Relaxed structures from a DFT study of the reaction Na-O + H2O → Na-OH + H-O of one molecule with one Na-O bond in amorphous Na2Si2O5

They can include metastable forms, forms that only their symmetry keeps from distorting, and reference structures, such as a clean host or a free molecule. Many lattices were held, and may come from another functional. Learned potentials proposed many of the starting structures, and made any amorphous part.

A cell of the film (24 Na, 60 O and 24 Si atoms), relaxed in r2SCAN+rVV10:
108
Lattice="10.5863 -0.2178 0.1913 -0.2059 11.5864 0.1078 0.2022 0.1109 12.012" pbc="T T T"
O 6.296 1.386 0.25
Na 1.063 5.815 0.526
O 4.769 3.444 0.675
O 2.224 0.594 0.859
O 9.855 2.357 0.993
Si 9.08 3.712 1.09
Na 3.908 10.852 1.071
O 7.435 3.57 1.163
Si 4.208 4.94 1.229
O 3.835 8.182 1.291
O 9.186 9.743 1.441
Na 10.346 0.256 1.518
O 2.682 4.799 1.68
Na 2.741 2.519 1.793
O 5.255 5.407 2.315
O 8.686 7.255 2.299
O 9.401 4.606 2.481
O 1.602 7.858 2.71
Si 8.807 8.888 2.695
Si 3.217 8.238 2.809
Na 6.073 3.463 3.046
Na 6.118 7.222 3.062
O 3.188 9.865 3.093
Si 9.009 5.974 3.242
O 7.4 9.216 3.459
O 4.005 2.834 3.663
O 4.011 7.465 3.923
Si 0.544 7.966 3.939
O 9.999 8.897 3.867
Na 3.565 5.176 3.95
O 7.707 5.797 4.201
O 10.325 6.317 4.161
O 5.365 10.607 4.285
O 3.26 0.368 4.464
Si 3.771 10.508 4.476
Na 10.515 3.647 4.715
Si 6.846 10.089 4.772
Si 3.831 1.843 4.866
O 7.777 11.428 4.867
O 6.871 3.525 5.147
O 9.934 1.641 5.402
O 1.169 8.226 5.383
Si 7.595 4.95 5.613
O 5.221 1.539 5.693
O 3.379 9.633 5.763
Si 8.841 0.637 5.947
O 2.736 2.368 5.962
Na 4.718 7.794 6.117
O 6.774 9.176 6.073
Na 1.112 0.588 6.245
O 1.329 4.56 6.211
Si 6.41 2.43 6.274
O 8.969 4.7 6.299
O 4.002 4.689 6.369
Na 9.741 9.208 6.44
O 6.413 5.735 6.498
Na 0.129 6.309 6.635
Si 2.109 8.961 6.608
Si 2.622 3.829 6.692
O 7.618 1.509 6.801
O 9.127 11.162 7.126
O 1.229 10.082 7.296
Si 5.288 4.881 7.389
Na 10.138 3.087 7.461
O 2.703 7.818 7.537
O 5.934 3.353 7.556
Na 7.322 7.638 7.724
O 9.516 7.589 7.881
Na 7.094 10.694 7.954
O 3.332 0.877 8.345
O 0.733 1.623 8.292
O 2.708 3.469 8.322
Si 2.162 1.975 8.819
O 4.923 5.559 8.751
Na 7.624 2.615 9.03
Na 10.344 10.811 8.995
Na 2.651 6.213 9.072
O 4.806 10.325 9.054
Si 4.213 0.078 9.429
Si 9.778 7.358 9.428
O 0.28 6.247 9.515
O 7.065 9.013 9.545
Na 1.943 9.065 9.464
O 9.488 3.678 9.561
O 5.372 1.11 9.957
Na 4.494 3.538 10.016
O 8.545 6.331 10.046
O 8.019 0.566 10.178
Si 5.721 9.488 10.194
Si 9.617 5.061 10.287
O 10.216 8.632 10.272
O 2.319 2.007 10.467
Na 6.341 6.06 10.461
Na 10.033 1.741 10.664
O 6.654 3.732 10.683
O 3.021 11.144 10.739
O 4.825 8.301 10.802
Si 6.632 0.571 10.928
O 0.403 11.566 11.121
Na 8.68 10.024 11.226
Si 2.05 0.577 11.337
O 2.305 7.646 11.358
O 5.938 10.609 11.43
Si 3.81 7.565 11.839
O 9.757 4.903 11.937
O 4.438 6.043 11.882
Na 0.62 9.275 12.043
Si 6.475 3.157 12.133

A cell of the film with the gas or its products, at a minimum along the reaction's path (2 H, 24 Na, 61 O and 24 Si atoms), relaxed in r2SCAN+rVV10:
111
Lattice="11.727 -0.1606 0.0429 -0.1636 11.0935 -0.3904 0.0427 -0.3998 11.1736" pbc="T T T"
Si 5.705 8.483 -0.169
O 5.521 1.463 0.047
O 4.216 8.151 0.312
Na -0.107 10.714 0.342
O 6.451 5.489 0.551
Na 0.727 7.09 0.675
Na 9.587 7.608 0.917
H 7.76 9.99 0.92
O 8.054 10.912 1.011
O 6.738 8.408 1.12
O 1.002 1.684 1.393
Na 10.862 2.814 1.379
Na 7.765 3.81 1.535
Na 2.071 4.622 1.535
Si 5.203 1.679 1.714
H 7.344 0.226 1.848
O 3.574 1.364 1.79
Si 3.536 8.071 1.79
O 11.361 8.705 1.822
O 11.626 5 1.896
O 5.533 3.212 1.961
O 2.602 6.822 1.979
O 2.834 9.536 2.013
Na 4.921 5.39 2.129
O 6.112 0.636 2.486
Si 2.124 1.674 2.516
O 9.334 6.13 2.711
Si 6.411 8.233 2.756
O 4.791 8.02 2.857
Si 10.856 5.57 3.137
O 9.341 2.239 3.19
O 2.232 3.089 3.321
O 6.845 6.703 3.266
Si 11.432 8.528 3.401
Si 2.316 10.125 3.419
Na 9.109 -0.089 3.508
O 1.818 0.487 3.625
O 7.053 9.377 3.617
Si 8.195 6.039 3.909
O 11.52 6.897 3.85
O 7.94 4.387 4.004
O 1.194 9.131 4.042
O 4.021 4.887 4.087
Na 5.96 3.391 4.217
Si 9.25 3.357 4.282
O 10.509 4.443 4.327
O 10.361 9.331 4.276
Na 5.732 0.106 4.516
Na 2.147 6.717 4.502
O 3.505 10.225 4.515
Si 3.278 3.55 4.551
O 4.199 2.311 4.985
Na 5.147 6.488 5.052
Na 8.44 8.928 5.25
O 8.597 6.66 5.298
Na 0.125 10.648 5.547
O 9.068 2.82 5.841
O 2.296 3.973 5.804
O 3.904 8.014 6.006
Si 3.841 9.576 5.988
Na 10.754 7.484 6.112
O 5.232 10.437 6.33
O 0.698 6.069 6.522
O 7.68 0.644 6.636
Na 10.173 4.884 6.705
Si 1.391 4.707 6.897
Na 3.815 1.491 6.999
Si 8.147 2.168 7.026
O 5.61 5.485 7.004
O 2.737 10.284 7.004
O 6.774 3.034 7.078
Si 6.669 10.59 7.115
O 0.264 3.537 7.274
Na 7.397 6.937 7.263
O 7.476 9.251 7.26
O 11.367 9.216 7.47
O 0.115 0.869 7.788
Si 5.901 4.191 7.845
O 9.548 6.748 7.987
Na 3.953 6.821 7.956
Si 0.519 2.337 8.331
O 2.344 4.92 8.27
O 8.997 2.138 8.402
O 4.538 3.396 8.399
Na 0.706 7.452 8.415
Si 11.495 10.452 8.467
Na 9.259 8.868 8.564
Si 2.607 9.884 8.621
O 2.14 2.345 8.656
O 6.477 0.243 8.94
O 2.71 8.358 8.915
O 9.92 4.46 9.043
Si 3.054 3.687 9.094
O 6.789 4.537 9.182
O 1.248 10.606 9.216
Si 9.862 6.065 9.395
Si 9.778 2.966 9.631
O 10.36 10.573 9.578
O 3.94 -0.242 9.69
O 11.358 2.442 9.7
O 6.184 7.02 9.854
Si 5.476 -0.146 10.17
O 11.079 6.675 10.209
Si 7.008 5.658 10.364
O 8.545 6.179 10.408
O 5.868 9.555 10.365
Na 8.618 0.5 10.613
O 3.163 3.736 10.662
Na 2.472 1.329 10.819
Na 5.416 3.312 10.858
O 9.097 2.692 11.021

A cell of the film with the gas or its products, at a minimum along the reaction's path (2 H, 24 Na, 61 O and 24 Si atoms), relaxed in r2SCAN+rVV10:
111
Lattice="11.727 -0.1606 0.0429 -0.1636 11.0935 -0.3904 0.0427 -0.3998 11.1736" pbc="T T T"
Si 5.826 8.468 -0.236
O 5.575 1.433 0.037
O 4.325 8.189 0.24
Na -0.031 10.677 0.341
O 6.388 5.444 0.469
Na 0.741 7.085 0.68
Na 9.614 7.586 0.943
H 7.834 9.985 0.93
O 8.109 10.911 1.042
O 6.855 8.361 1.056
O 1.038 1.666 1.374
Na 10.922 2.82 1.376
Na 7.794 3.813 1.484
Na 2.11 4.635 1.456
Si 5.246 1.644 1.704
Si 3.63 8.091 1.71
O 3.609 1.383 1.755
H 7.393 0.197 1.871
O -0.043 5.163 1.858
O 2.69 6.841 1.879
O 11.391 8.689 1.856
O 5.609 3.163 1.976
O 2.917 9.546 1.968
Na 4.958 5.361 2.074
O 6.098 0.555 2.474
Si 2.165 1.689 2.493
O 9.403 6.131 2.744
Si 6.512 8.166 2.684
O 4.885 8.036 2.784
O 9.431 2.197 3.173
Si 10.923 5.553 3.157
O 6.895 6.628 3.197
O 2.264 3.119 3.267
Si 11.511 8.494 3.432
Si 2.396 10.13 3.378
Na 9.319 -0.134 3.475
O 1.894 0.491 3.601
O 7.204 9.275 3.553
Si 8.23 5.984 3.899
O 11.614 6.864 3.879
O 7.982 4.331 3.962
O 4.084 4.934 3.988
O 1.293 9.117 4.008
Si 9.306 3.32 4.255
Na 5.905 3.376 4.295
O 10.552 4.419 4.324
Na 2.292 6.673 4.334
O 10.457 9.281 4.341
Na 5.929 -0.145 4.461
Si 3.195 3.722 4.532
O 3.584 10.235 4.481
Na 5.245 6.475 5.014
O 4.001 2.542 5.233
O 8.563 6.597 5.313
Na 8.502 8.885 5.263
O 2.079 4.505 5.476
Na 0.262 10.548 5.596
O 9.114 2.8 5.814
O 3.985 8.006 5.947
Si 3.901 9.566 5.952
Na 10.719 7.48 6.18
O 5.288 10.436 6.299
O 7.748 0.622 6.615
Na 10.018 4.942 6.703
O 0.416 6.057 6.811
Si 1.288 4.757 6.85
Si 8.199 2.153 6.998
O 6.806 2.995 7.025
O 5.618 5.437 6.961
O 2.794 10.245 6.984
Na 3.959 1.412 7.073
O 0.382 3.389 7.11
Si 6.72 10.592 7.098
Na 7.331 6.959 7.306
O 7.51 9.247 7.252
O 11.386 9.162 7.519
O 0.172 0.79 7.777
Si 5.942 4.153 7.805
Na 3.921 6.748 7.845
O 2.394 4.835 8.122
O 9.413 6.77 8.073
Si 0.6 2.27 8.252
O 9.049 2.157 8.373
O 4.606 3.358 8.412
Na 0.718 7.485 8.513
Si 11.546 10.411 8.489
O 2.217 2.271 8.6
Na 9.259 8.895 8.611
Si 2.674 9.836 8.604
O 6.513 0.268 8.903
O 2.778 8.307 8.88
Si 3.085 3.646 9.017
O 10.046 4.471 9.005
O 6.873 4.514 9.108
O 1.316 10.549 9.214
Si 9.871 6.058 9.422
O 11.448 2.434 9.612
Si 9.873 2.975 9.584
O 10.43 10.572 9.613
O 4.012 -0.298 9.676
O 6.319 7.008 9.791
Si 5.549 -0.167 10.148
O 11.066 6.726 10.23
Si 7.055 5.599 10.324
O 6.011 9.546 10.308
O 8.609 6.01 10.509
O 3.141 3.737 10.587
Na 8.714 0.518 10.663
Na 2.499 1.304 10.79
Na 5.38 3.271 10.832
O 9.208 2.706 10.986

A cell of the film with the gas or its products, at a minimum along the reaction's path (2 H, 24 Na, 61 O and 24 Si atoms), relaxed in r2SCAN+rVV10:
111
Lattice="11.727 -0.1606 0.0429 -0.1636 11.0935 -0.3904 0.0427 -0.3998 11.1736" pbc="T T T"
Si 5.697 8.493 -0.164
O 5.523 1.448 0.061
O 4.202 8.159 0.299
Na 11.175 10.505 0.4
O 6.439 5.451 0.548
Na 0.703 7.096 0.662
O 8.844 10.322 0.817
Na 9.529 7.947 0.889
H 8.029 9.815 0.938
O 6.695 8.424 1.138
Na 10.824 2.844 1.394
O 0.893 1.673 1.454
Na 7.804 3.829 1.53
Na 2.045 4.634 1.544
Si 5.094 1.664 1.667
O 3.483 1.428 1.75
Si 3.525 8.07 1.781
O 11.478 8.672 1.829
O 11.612 4.996 1.87
O 2.602 6.813 1.968
O 2.847 9.545 2.009
O 5.633 3.087 2.064
Na 4.924 5.373 2.128
H 6.646 0.059 2.17
O 5.77 0.377 2.438
Si 2.038 1.672 2.543
O 9.343 6.186 2.698
Si 6.382 8.285 2.768
O 4.77 8.012 2.865
Si 10.852 5.587 3.108
O 9.23 2.268 3.158
O 6.857 6.78 3.3
Na 9.286 -0.143 3.353
O 2.191 3.078 3.362
Si 11.487 8.502 3.399
Si 2.34 10.112 3.424
O 7.001 9.486 3.579
O 1.828 0.475 3.654
Si 8.219 6.105 3.906
O 11.55 6.873 3.859
O 7.929 4.458 3.996
O 4.018 4.859 4.082
O 1.242 9.106 4.069
O 10.398 9.313 4.246
Si 9.211 3.391 4.255
Na 5.965 3.516 4.347
O 10.495 4.438 4.283
Na 2.143 6.741 4.513
O 3.546 10.237 4.501
Na 5.706 0.284 4.635
Si 3.284 3.519 4.557
O 4.233 2.277 4.94
Na 5.138 6.496 5.041
Na 8.445 8.999 5.211
O 8.628 6.716 5.296
Na 0.146 10.643 5.495
O 9.04 2.856 5.812
O 2.374 3.909 5.876
O 3.932 8.026 6.003
Si 3.871 9.588 5.977
Na 10.745 7.485 6.106
O 5.254 10.448 6.335
O 0.777 6.07 6.498
O 7.677 0.67 6.632
Na 10.203 4.878 6.721
Si 1.441 4.706 6.915
Na 3.752 1.521 6.995
Si 8.146 2.196 7.011
O 5.606 5.486 6.991
O 2.764 10.304 6.981
O 6.762 3.05 7.065
Si 6.69 10.607 7.119
O 0.28 3.568 7.277
Na 7.408 6.959 7.252
O 7.502 9.271 7.258
O 11.394 9.216 7.409
O 0.162 0.889 7.698
Si 5.908 4.207 7.854
Na 3.949 6.826 7.945
O 9.528 6.715 8.009
Si 0.53 2.339 8.304
O 2.364 4.923 8.309
O 9.014 2.195 8.364
O 4.557 3.406 8.43
Na 0.712 7.484 8.411
Si 11.51 10.472 8.38
Na 9.267 8.867 8.616
Si 2.612 9.9 8.594
O 2.149 2.351 8.658
O 6.479 0.258 8.941
O 2.732 8.377 8.89
Si 3.066 3.679 9.124
O 9.973 4.464 9.137
O 6.813 4.56 9.176
O 1.249 10.625 9.152
Si 9.865 6.077 9.437
Si 9.792 2.942 9.638
O 3.934 -0.222 9.689
O 11.372 2.408 9.678
O 10.52 -0.441 9.833
O 6.193 7.022 9.874
Si 5.471 -0.149 10.15
O 11.074 6.763 10.201
Si 7.022 5.663 10.384
O 5.873 9.574 10.381
O 8.555 6.18 10.464
O 3.178 3.698 10.695
Na 8.702 0.37 10.787
Na 2.3 1.291 10.823
Na 5.452 3.292 10.827
O 9.097 2.621 11.015

A cell of the film after the reaction (2 H, 24 Na, 61 O and 24 Si atoms), relaxed in r2SCAN+rVV10:
111
Lattice="11.727 -0.1606 0.0429 -0.1636 11.0935 -0.3904 0.0427 -0.3998 11.1736" pbc="T T T"
Si 5.762 8.418 -0.179
O 5.606 1.376 0.118
O 4.266 8.108 0.318
Na 11.24 10.494 0.365
O 6.497 5.241 0.463
Na 0.725 7.089 0.639
O 8.958 10.214 0.682
Na 9.561 7.924 0.889
H 8.063 9.915 0.894
O 6.766 8.338 1.113
Na 10.882 2.89 1.39
O 0.858 1.644 1.454
Na 7.855 3.641 1.527
O 3.444 1.587 1.623
Na 2.172 4.718 1.55
Si 5.08 1.569 1.702
O -0.031 5.175 1.826
Si 3.602 8.067 1.803
O 11.547 8.663 1.819
O 2.582 6.905 2.023
O 3.033 9.612 2.026
H 4.548 10.596 1.969
Na 5.198 5.258 2.135
O 5.802 2.845 2.258
O 5.447 0.147 2.441
Si 2.032 1.727 2.506
O 9.413 6.175 2.715
Si 6.484 8.215 2.741
O 4.859 8.009 2.871
O 9.314 2.239 3.112
Si 10.926 5.581 3.112
Na 9.342 -0.213 3.242
O 2.167 3.128 3.328
O 6.91 6.692 3.255
Si 11.559 8.49 3.388
Si 2.421 10.154 3.431
O 1.934 0.513 3.617
O 7.146 9.376 3.57
O 4.115 4.859 3.916
Si 8.272 6.045 3.9
O 11.624 6.867 3.873
O 7.978 4.399 3.979
O 1.324 9.13 4.032
Si 9.28 3.352 4.22
O 10.464 9.296 4.232
O 10.553 4.416 4.264
Na 5.946 3.459 4.51
Si 3.209 3.691 4.525
Na 2.193 6.743 4.478
O 3.624 10.277 4.515
Na 6.023 0.059 4.575
Na 5.164 6.486 4.983
O 4.014 2.492 5.201
O 8.643 6.659 5.302
Na 8.54 8.96 5.251
O 2.206 4.527 5.543
Na 0.178 10.643 5.461
O 9.114 2.799 5.769
O 3.982 8.026 5.974
Si 3.937 9.589 5.978
Na 10.723 7.519 6.157
O 5.334 10.431 6.337
O 7.744 0.646 6.645
Na 10.124 4.954 6.714
O 0.539 6.168 6.752
Si 1.369 4.845 6.873
O 5.637 5.46 6.924
Si 8.214 2.184 6.98
O 6.812 3.026 6.983
O 2.843 10.295 6.994
Na 3.908 1.428 7.089
O 0.395 3.522 7.119
Si 6.758 10.594 7.148
Na 7.396 6.969 7.26
O 7.569 9.263 7.292
O 11.417 9.234 7.399
O 0.238 0.883 7.636
Si 5.97 4.19 7.788
Na 3.98 6.811 7.912
O 9.448 6.766 8.064
Si 0.623 2.343 8.197
O 2.433 4.915 8.178
O 9.075 2.236 8.333
Si 11.556 10.5 8.348
O 4.634 3.405 8.412
Na 0.723 7.593 8.486
O 2.235 2.348 8.571
Si 2.674 9.905 8.608
Na 9.283 8.9 8.773
O 2.805 8.383 8.911
O 6.527 0.25 8.963
Si 3.115 3.695 9.038
O 6.924 4.533 9.073
O 10.091 4.498 9.089
O 1.296 10.626 9.131
Si 9.888 6.096 9.444
O 11.482 2.441 9.578
Si 9.9 2.971 9.587
O 3.988 -0.209 9.709
O 10.582 -0.361 9.803
O 6.241 6.92 9.884
Si 5.529 -0.192 10.174
O 11.071 6.83 10.207
O 5.903 9.49 10.336
Si 7.092 5.553 10.354
O 8.611 6.076 10.519
O 3.189 3.745 10.612
Na 5.451 3.166 10.712
Na 8.793 0.413 10.815
Na 2.223 1.371 10.78
O 9.227 2.647 10.973

A cell of the film after the gas was taken out (24 Na, 60 O and 24 Si atoms), relaxed in r2SCAN+rVV10:
108
Lattice="11.727 -0.1606 0.0429 -0.1636 11.0935 -0.3904 0.0427 -0.3998 11.1736" pbc="T T T"
Si 5.942 8.658 -0.133
O 5.469 1.525 0.024
O 4.401 8.467 0.256
Na 0.063 10.622 0.384
O 6.359 5.589 0.584
Na 0.748 7.05 0.657
Na 9.586 7.616 0.962
O 6.91 8.51 1.187
Na 10.87 2.769 1.32
O 1.022 1.66 1.385
Na 7.751 3.844 1.505
Na 2.078 4.615 1.504
Si 5.215 1.71 1.718
O 2.769 6.827 1.681
Si 3.632 8.142 1.659
O 3.587 1.365 1.813
O 11.611 4.933 1.833
O 11.397 8.644 1.858
O 5.509 3.256 1.96
O 2.835 9.534 1.999
Na 4.832 5.458 2.133
O 6.138 0.682 2.475
Si 2.13 1.659 2.522
O 9.387 6.152 2.753
O 4.834 8.036 2.787
Si 6.449 8.312 2.781
Na 8.192 0.211 3.094
O 9.185 2.287 3.089
Si 10.895 5.505 3.106
O 2.222 3.076 3.329
O 6.913 6.804 3.321
Si 11.485 8.414 3.431
Si 2.314 10.097 3.414
O 1.812 0.459 3.618
O 6.973 9.482 3.689
O -0.064 6.931 3.77
Si 8.243 6.09 3.948
O 7.931 4.448 4.017
O 1.241 9.067 4.049
O 3.965 4.924 4.107
Si 9.204 3.362 4.232
Na 5.951 3.46 4.187
O 10.519 4.368 4.276
O 10.422 9.098 4.39
Na 5.555 0.258 4.514
O 3.476 10.23 4.537
Si 3.26 3.556 4.555
Na 2.187 6.712 4.607
O 4.218 2.338 4.98
Na 5.186 6.498 5.045
Na 8.446 9.008 5.232
O 8.636 6.669 5.357
Na 0.077 10.558 5.582
O 9.045 2.811 5.787
O 2.278 3.938 5.818
O 3.892 7.996 5.989
Si 3.833 9.56 5.995
Na 10.723 7.469 6.143
O 5.218 10.427 6.31
O 0.633 6.001 6.547
O 7.621 0.692 6.589
Na 10.105 4.897 6.695
Si 1.341 4.642 6.907
Na 3.791 1.491 6.989
Si 8.139 2.19 6.995
O 5.591 5.517 7.021
O 6.807 3.105 7.114
O 2.764 10.244 7.064
Si 6.644 10.636 7.085
O 0.244 3.445 7.272
Na 7.361 6.999 7.297
O 7.496 9.331 7.283
O 11.374 9.147 7.555
O 0.126 0.786 7.842
Si 5.889 4.23 7.872
Na 3.866 6.757 7.905
O 9.461 6.714 8.07
Si 0.522 2.267 8.349
O 2.292 4.868 8.279
O 9.021 2.103 8.356
O 4.528 3.405 8.39
Na 0.67 7.378 8.432
Si 11.518 10.387 8.541
Na 9.261 8.839 8.578
O 2.149 2.29 8.656
Si 2.624 9.789 8.668
O 6.422 0.336 8.884
O 2.652 8.254 8.916
O 9.95 4.419 9.04
Si 3.038 3.652 9.093
O 6.728 4.605 9.23
O 1.283 10.547 9.279
Si 9.852 6.013 9.45
O 3.841 10.657 9.393
Si 9.784 2.925 9.611
O 11.359 2.391 9.713
O 10.375 10.524 9.652
O 6.393 7.169 9.897
Si 5.529 -0.115 10.18
O 11.079 6.649 10.226
Na 8.54 0.473 10.322
Si 7.013 5.707 10.418
O 6.218 9.731 10.393
O 8.598 6.017 10.54
O 3.14 3.693 10.658
Na 2.548 1.282 10.84
Na 5.375 3.382 10.891
O 9.056 2.608 10.973

A cell of the film with the gas or its products, at a minimum along the reaction's path (2 H, 24 Na, 61 O and 24 Si atoms), relaxed in r2SCAN+rVV10:
111
Lattice="11.727 -0.1606 0.0429 -0.1636 11.0935 -0.3904 0.0427 -0.3998 11.1736" pbc="T T T"
Si 5.979 8.623 -0.193
O 5.559 1.47 0.011
H 9.928 10.545 0.006
O 4.432 8.483 0.211
Na 0.525 10.584 0.411
O 6.226 5.605 0.458
Na 0.698 7.02 0.703
Na 8.306 1.195 0.91
Na 9.472 7.715 0.938
O 9.556 10.389 0.947
O 6.927 8.401 1.128
Na 11.044 2.703 1.217
O 1.298 1.68 1.291
Na 7.839 4.22 1.406
Na 2.078 4.555 1.403
H 10.233 9.834 1.431
O 2.783 6.782 1.574
Si 3.652 8.091 1.593
Si 5.415 1.685 1.712
O 11.648 4.894 1.815
O 5.673 3.239 1.912
O 11.384 8.679 1.905
O 3.828 1.27 1.978
Na 4.782 5.368 2.034
O 2.813 9.461 1.97
O 6.474 0.725 2.405
Si 2.311 1.646 2.514
O 9.423 6.125 2.736
O 4.848 7.974 2.727
Si 6.472 8.195 2.712
O 9.302 2.196 3.02
Si 10.929 5.463 3.087
O 6.938 6.688 3.246
Na 8.525 -0.04 3.294
O 2.33 3.073 3.291
Si 2.328 10.063 3.389
Si 11.49 8.385 3.478
O 1.859 0.434 3.553
O 7.006 9.343 3.643
O -0.027 6.9 3.747
O 7.984 4.357 3.928
Si 8.265 6.002 3.919
O 4.064 4.926 4.048
O 1.238 9.075 4.066
Si 9.263 3.279 4.159
Na 5.963 3.438 4.209
O 10.552 4.321 4.241
Na 5.685 0.053 4.352
O 10.406 9.044 4.43
O 3.515 10.193 4.482
Si 3.269 3.636 4.561
Na 2.226 6.626 4.635
Na 5.25 6.492 4.992
O 4.159 2.435 5.133
Na 8.417 8.867 5.245
O 8.608 6.562 5.35
O 2.164 4.252 5.622
O 9.075 2.738 5.711
Na 0.072 10.484 5.653
O 3.918 7.956 5.927
Si 3.895 9.521 5.94
O 5.297 10.372 6.193
Na 10.659 7.443 6.267
O 7.697 0.629 6.549
Na 10.013 4.867 6.723
O 0.465 5.976 6.714
Si 8.184 2.141 6.946
Si 1.282 4.646 6.902
O 5.603 5.455 6.94
O 6.835 3.045 7.035
Si 6.69 10.594 7.04
Na 3.992 1.39 7.056
O 2.874 10.206 7.054
O 0.321 3.33 7.217
Na 7.33 6.971 7.327
O 7.504 9.271 7.261
O 11.401 9.091 7.623
Si 5.919 4.174 7.792
Na 3.883 6.682 7.825
O 0.173 0.71 7.9
O 2.328 4.805 8.215
O 9.379 6.724 8.153
O 9.063 2.132 8.296
O 4.572 3.354 8.349
Si 0.562 2.207 8.361
Na 0.683 7.354 8.536
Si -0.119 10.48 8.567
O 2.193 2.235 8.662
Na 9.189 8.916 8.721
Si 2.731 9.725 8.651
O 6.381 0.316 8.785
O 2.729 8.185 8.876
Si 3.081 3.608 9.048
O 9.987 4.398 9.063
O 6.772 4.583 9.134
O 1.405 10.482 9.281
O 3.929 10.582 9.417
Si 9.826 5.982 9.495
Si 9.784 2.878 9.602
O 11.375 2.364 9.703
O 6.418 7.162 9.801
O 10.554 10.453 9.796
Si 5.632 -0.16 10.142
Si 6.983 5.686 10.332
O 11.029 6.651 10.288
O 6.312 9.697 10.366
O 3.217 3.665 10.612
O 8.568 5.917 10.594
Na 2.777 1.25 10.783
Na 5.451 3.307 10.815
O 9.073 2.628 10.99

A cell of the film with the gas or its products, at a minimum along the reaction's path (2 H, 24 Na, 61 O and 24 Si atoms), relaxed in r2SCAN+rVV10:
111
Lattice="11.727 -0.1606 0.0429 -0.1636 11.0935 -0.3904 0.0427 -0.3998 11.1736" pbc="T T T"
Si 5.943 8.615 -0.151
O 5.545 1.5 0.015
O 4.395 8.411 0.214
Na 0.003 10.514 0.423
O 6.345 5.565 0.536
Na 0.699 6.945 0.639
Na 8.195 0.883 0.791
Na 9.481 8.024 0.931
O 9.483 10.461 1.111
O 6.874 8.429 1.178
O 1.149 1.56 1.358
Na 10.906 2.568 1.526
Na 7.832 4.019 1.498
Na 2.08 4.523 1.507
O 2.761 6.731 1.602
Si 3.621 8.046 1.607
Si 5.319 1.691 1.712
O 11.62 4.825 1.843
H 10.009 10.108 1.847
O 3.722 1.255 1.898
O 5.554 3.246 1.943
O 11.549 8.516 1.86
O 2.839 9.438 1.985
Na 4.831 5.414 2.122
O 6.368 0.731 2.408
Si 2.224 1.556 2.527
O 9.41 6.108 2.74
O 4.812 7.909 2.748
Si 6.423 8.221 2.764
O 9.183 2.232 3.129
Si 10.906 5.441 3.098
Na 8.366 0.03 3.3
O 2.271 2.978 3.331
O 6.92 6.721 3.294
Si 11.546 8.31 3.425
Si 2.349 9.994 3.41
O 1.85 0.366 3.625
O 6.909 9.38 3.705
O -0.035 6.841 3.795
Si 8.266 6.053 3.935
O 7.947 4.414 4.021
O 3.969 4.866 4.115
O 1.276 8.99 4.093
Si 9.209 3.326 4.25
Na 5.984 3.418 4.183
O 10.53 4.32 4.285
O 10.425 9.032 4.295
Na 5.594 0.18 4.386
O 3.547 10.141 4.489
Si 3.292 3.483 4.561
Na 2.231 6.678 4.641
O 4.271 2.277 4.972
Na 5.235 6.423 5.036
Na 8.454 8.936 5.216
O 8.643 6.644 5.343
Na 0.028 10.651 5.311
O 9.066 2.8 5.809
O 2.301 3.833 5.835
Si 3.962 9.512 5.949
O 3.995 7.948 5.985
Na 10.735 7.361 6.096
O 5.352 10.381 6.197
O 0.725 5.978 6.53
O 7.76 0.637 6.634
Na 10.165 4.776 6.769
Si 1.41 4.616 6.91
Na 3.976 1.444 7.007
Si 8.175 2.167 7.02
O 5.631 5.456 7.009
O 2.937 10.222 7.048
O 6.796 3.018 7.105
Si 6.725 10.582 7.076
O 0.265 3.468 7.318
Na 7.403 6.941 7.293
O 7.553 9.264 7.292
O 11.403 9.084 7.407
O 0.261 0.769 7.642
Si 5.942 4.184 7.874
Na 3.957 6.728 7.907
O 9.48 6.555 8.089
Si -0.034 10.514 8.23
Si 0.579 2.228 8.298
O 2.361 4.838 8.28
O 9.056 2.23 8.365
O 4.587 3.378 8.435
Na 0.727 7.353 8.405
O 2.192 2.258 8.634
Si 2.739 9.75 8.631
Na 9.271 8.766 8.664
O 6.374 0.286 8.819
O 2.717 8.218 8.879
Si 3.083 3.612 9.102
O 1.344 10.51 9.134
O 6.831 4.583 9.198
O 10.165 4.378 9.346
O 10.476 10.562 9.372
Si 9.902 5.996 9.531
O 3.869 10.631 9.454
O 11.367 2.15 9.664
Si 9.828 2.842 9.701
O 6.415 7.144 9.861
H 10.572 0.362 10.137
Si 5.585 -0.145 10.167
O 11.072 6.828 10.208
Si 7.048 5.697 10.399
O 6.236 9.696 10.404
O 8.625 6.028 10.596
O 3.158 3.618 10.668
Na 2.627 1.225 10.828
Na 5.415 3.351 10.878
O 9.149 2.431 11.065
